Relaxed crystal structures

CdSiN2 (Pna21), relaxed in r2SCANh:
{"group": "Pna2_1", "cell": {"a": 5.369, "b": 6.699, "c": 5.235}, "sites": [["Cd", "4a", 0.0758, 0.1239, 0], ["Si", "4a", 0.0628, 0.6249, 0.0038], ["N", "4a", 0.0375, 0.5803, 0.3308], ["N", "4a", 0.1244, 0.1695, 0.4275]]}
